Relaxed structures from a DFT study of the aqueous oxidation of the Ge-Ge bond of GeH(GeH3)(SiH3)-GeH3 (a cluster model of SiGe) by peracetic acid; 3 further explicit waters, one-step oxidation

They can include metastable forms and fragments. Learned potentials proposed many of the starting structures.

The reactants' complex (2 C, 3 Ge, 20 H, 6 O and 1 Si atoms, singlet), relaxed in B3LYP-D4 in a continuum of water:
32
pbc="F F F"
Si -2.153 -1.485 -2.367
Ge -1.161 0.203 -0.999
Ge 0.353 1.594 -2.311
Ge -2.866 1.637 -0.008
O 2.704 0.407 1.462
O 2.653 -0.073 0.116
C 2.275 -1.366 0.029
C 2.295 -1.83 -1.394
O 1.961 -2.042 0.988
O 0.751 -1.371 3.428
O -0.979 0.723 3.134
O 0.776 2.15 1.644
H -1.112 -2.371 -2.953
H -3.092 -2.328 -1.58
H -2.912 -0.857 -3.481
H -0.387 -0.48 0.147
H 1.394 0.761 -3.084
H 1.104 2.592 -1.403
H -0.465 2.411 -3.335
H -2.24 2.945 0.521
H -3.942 2.007 -1.05
H -3.563 0.93 1.176
H 1.942 1.082 1.478
H 1.252 -1.973 -1.716
H 2.784 -1.108 -2.058
H 2.805 -2.803 -1.437
H 0.343 -2.22 3.656
H 1.224 -1.536 2.584
H -1.777 0.428 2.668
H -0.421 -0.089 3.236
H 0.05 1.676 2.129
H 0.404 2.387 0.78

The products' complex (2 C, 3 Ge, 20 H, 6 O and 1 Si atoms, singlet), relaxed in B3LYP-D4 in a continuum of water:
32
pbc="F F F"
Si -1.137 0.99 -3.466
Ge -0.775 0.519 -1.14
Ge -2.575 1.179 0.377
Ge -1.823 -2.56 -1.465
O -0.581 -1.313 -0.982
O 0.247 0.615 2.452
C 1.223 1.466 2.223
C 0.905 2.875 2.633
O 2.293 1.147 1.701
O 0.486 -1.768 1.487
O 2.05 -1.913 -1.719
O 3.133 -1.311 0.835
H -1.093 2.461 -3.674
H -0.085 0.346 -4.294
H -2.467 0.484 -3.89
H 0.602 1.026 -0.672
H -2.73 0.117 1.481
H -3.908 1.296 -0.389
H -2.254 2.542 1.019
H -1.947 -2.504 -2.997
H -1.238 -3.885 -0.964
H -3.144 -2.186 -0.773
H 3.946 -1.579 1.289
H 0.454 2.889 3.636
H 0.157 3.276 1.929
H 1.805 3.5 2.606
H 0.069 -1.663 0.595
H 0.416 -0.325 2.076
H 2.514 -1.719 -0.88
H 1.106 -1.738 -1.508
H 2.907 -0.411 1.177
H 1.446 -1.854 1.296

A reactant or product on its own (3 Ge, 10 H, 1 O and 1 Si atoms, singlet), relaxed in B3LYP-D4 in a continuum of water:
15
pbc="F F F"
Si 1.651 -1.744 -0.153
Ge 0.963 0.558 -0.109
Ge -0.103 1.262 1.978
O -0.215 0.811 -1.485
Ge -1.892 0.139 -1.61
H 2.063 -2.129 -1.528
H 2.799 -1.941 0.772
H 0.535 -2.625 0.277
H 2.131 1.499 -0.485
H -1.204 0.262 2.384
H -0.74 2.656 1.81
H 0.944 1.324 3.108
H -2.375 0.564 -3.005
H -2.746 0.757 -0.487
H -1.81 -1.393 -1.466
